Relaxed crystal structures

TlTi2(PO4)3 (R-3c), relaxed in HSE06:
{"group": "R-3c", "cell": {"a": 8.348, "c": 23.549}, "sites": [["Tl", "6b", 0, 0, 0], ["Ti", "12c", 0, 0, 0.1514], ["P", "18e", 0.2807, 0, 0.25], ["O", "36f", 0.0306, 0.2001, 0.8984], ["O", "36f", 0.0613, 0.2101, 0.1992]]}

Tl2Ti4(NO4)(PO4)5 (C2), relaxed in HSE06:
{"group": "C2", "cell": {"a": 14.279, "b": 8.244, "c": 9.124, "beta": 121.03}, "sites": [["Tl", "4c", 0.2358, 0, 0.7499], ["Ti", "4c", 0.0919, 0.9957, 0.2972], ["Ti", "4c", 0.0944, 0.4851, 0.7886], ["P", "2a", 0, 0.2704, 0], ["P", "4c", 0.14, 0.8467, 0.0048], ["P", "4c", 0.1427, 0.631, 0.4995], ["N", "2b", 0, 0.2115, 0.5], ["O", "4c", 0.0558, 0.1154, 0.4487], ["O", "4c", 0.0577, 0.5298, 0.3485], ["O", "4c", 0.0618, 0.9533, 0.8515], ["O", "4c", 0.0649, 0.3731, 0.9447], ["O", "4c", 0.0756, 0.2993, 0.634], ["O", "4c", 0.0821, 0.1694, 0.1531], ["O", "4c", 0.118, 0.8529, 0.1519], ["O", "4c", 0.1266, 0.6226, 0.6525], ["O", "4c", 0.1283, 0.8093, 0.445], ["O", "4c", 0.1289, 0.6717, 0.9421], ["O", "4c", 0.2442, 0.0675, 0.4491], ["O", "4c", 0.2436, 0.4082, 0.9283]]}

Tl2Ti4SbO4(PO4)5 (C2), relaxed in HSE06:
{"group": "C2", "cell": {"a": 14.639, "b": 8.004, "c": 9.478, "beta": 120.5}, "sites": [["Tl", "4c", 0.2494, 0, 0.2377], ["Ti", "4c", 0.1, 0.9887, 0.797], ["Ti", "4c", 0.1193, 0.4814, 0.3211], ["Sb", "2a", 0, 0.2635, 0], ["P", "2b", 0, 0.2707, 0.5], ["P", "4c", 0.1342, 0.857, 0.4944], ["P", "4c", 0.1375, 0.6047, 0.0123], ["O", "4c", 0.0477, 0.9547, 0.3522], ["O", "4c", 0.05, 0.4712, 0.9045], ["O", "4c", 0.0592, 0.3805, 0.4391], ["O", "4c", 0.0712, 0.1064, 0.9335], ["O", "4c", 0.0844, 0.1713, 0.6468], ["O", "4c", 0.1157, 0.767, 0.9173], ["O", "4c", 0.1214, 0.2933, 0.2087], ["O", "4c", 0.1286, 0.6776, 0.4385], ["O", "4c", 0.1302, 0.8516, 0.6506], ["O", "4c", 0.1346, 0.6305, 0.1705], ["O", "4c", 0.2393, 0.9374, 0.5269], ["O", "4c", 0.2462, 0.533, 0.0577]]}

TlAgTi4(PO4)6 (R-3), relaxed in HSE06:
{"group": "R-3", "cell": {"a": 8.395, "c": 22.924}, "sites": [["Tl", "3a", 0, 0, 0], ["Ag", "3b", 0, 0, 0.5], ["Ti", "6c", 0, 0, 0.1506], ["Ti", "6c", 0, 0, 0.3519], ["P", "18f", 0.0025, 0.2844, 0.2491], ["O", "18f", 0.0079, 0.8225, 0.4058], ["O", "18f", 0.0329, 0.8306, 0.6954], ["O", "18f", 0.0515, 0.2093, 0.8995], ["O", "18f", 0.0649, 0.21, 0.1986]]}

LiTlTi4(PO4)6 (R-3), relaxed in HSE06:
{"group": "R-3", "cell": {"a": 8.392, "c": 22.629}, "sites": [["Li", "3a", 0, 0, 0], ["Tl", "3b", 0, 0, 0.5], ["Ti", "6c", 0, 0, 0.1464], ["Ti", "6c", 0, 0, 0.35], ["P", "18f", 0.0045, 0.2862, 0.7489], ["O", "18f", 0.0015, 0.8214, 0.9091], ["O", "18f", 0.0221, 0.8229, 0.194], ["O", "18f", 0.0571, 0.2125, 0.4003], ["O", "18f", 0.0668, 0.2104, 0.6981]]}

Tl2Ti4(AsO4)(PO4)5 (C2), relaxed in HSE06:
{"group": "C2", "cell": {"a": 14.577, "b": 8.373, "c": 9.297, "beta": 121.95}, "sites": [["Tl", "4c", 0.244, 0, 0.7524], ["Ti", "4c", 0.1004, 0.0065, 0.3001], ["Ti", "4c", 0.1018, 0.4995, 0.7937], ["As", "2a", 0, 0.7222, 0], ["P", "2b", 0, 0.784, 0.5], ["P", "4c", 0.1392, 0.1411, 0.0021], ["P", "4c", 0.1405, 0.365, 0.4976], ["O", "4c", 0.0508, 0.4575, 0.347], ["O", "4c", 0.052, 0.0427, 0.8525], ["O", "4c", 0.0623, 0.8891, 0.4447], ["O", "4c", 0.0717, 0.6106, 0.9455], ["O", "4c", 0.0818, 0.6824, 0.6514], ["O", "4c", 0.0927, 0.8253, 0.1688], ["O", "4c", 0.1252, 0.1425, 0.1542], ["O", "4c", 0.1286, 0.3673, 0.6516], ["O", "4c", 0.1341, 0.1899, 0.4453], ["O", "4c", 0.1346, 0.3125, 0.9422], ["O", "4c", 0.2487, 0.0649, 0.0582], ["O", "4c", 0.2489, 0.4397, 0.5459]]}

NaTlTi4(PO4)6 (R-3), relaxed in HSE06:
{"group": "R-3", "cell": {"a": 8.385, "c": 22.864}, "sites": [["Na", "3a", 0, 0, 0], ["Tl", "3b", 0, 0, 0.5], ["Ti", "6c", 0, 0, 0.1474], ["Ti", "6c", 0, 0, 0.3495], ["P", "18f", 0.003, 0.2849, 0.7492], ["O", "18f", 0.005, 0.8215, 0.9067], ["O", "18f", 0.0301, 0.8285, 0.1949], ["O", "18f", 0.0539, 0.2104, 0.3996], ["O", "18f", 0.0664, 0.2108, 0.6986]]}

Tl2Ti3Sn(PO4)6 (R3), relaxed in HSE06:
{"group": "R3", "cell": {"a": 8.382, "c": 23.691}, "sites": [["Tl", "3a", 0, 0, 0], ["Tl", "3a", 0, 0, 0.4986], ["Ti", "3a", 0, 0, 0.1508], ["Ti", "3a", 0, 0, 0.3474], ["Ti", "3a", 0, 0, 0.6507], ["Sn", "3a", 0, 0, 0.8467], ["P", "9b", 0.0002, 0.2844, 0.7485], ["P", "9b", 0.0041, 0.7217, 0.2495], ["O", "9b", 0.0148, 0.1934, 0.3966], ["O", "9b", 0.0277, 0.8268, 0.9009], ["O", "9b", 0.0577, 0.2091, 0.6984], ["O", "9b", 0.0601, 0.8501, 0.1983], ["O", "9b", 0.1687, 0.4637, 0.7682], ["O", "9b", 0.1692, 0.7022, 0.2672], ["O", "9b", 0.181, 0.7206, 0.9668], ["O", "9b", 0.1833, 0.4413, 0.465]]}

AgTi2(PO4)3 (R-3c), no spin, relaxed in HSE06:
{"group": "R-3c", "cell": {"a": 8.514, "c": 22.153}, "sites": [["Ag", "6b", 0, 0, 0], ["Ti", "12c", 0, 0, 0.1462], ["P", "18e", 0.2853, 0, 0.25], ["O", "36f", 0.0291, 0.1943, 0.9086], ["O", "36f", 0.0297, 0.1985, 0.194]]}
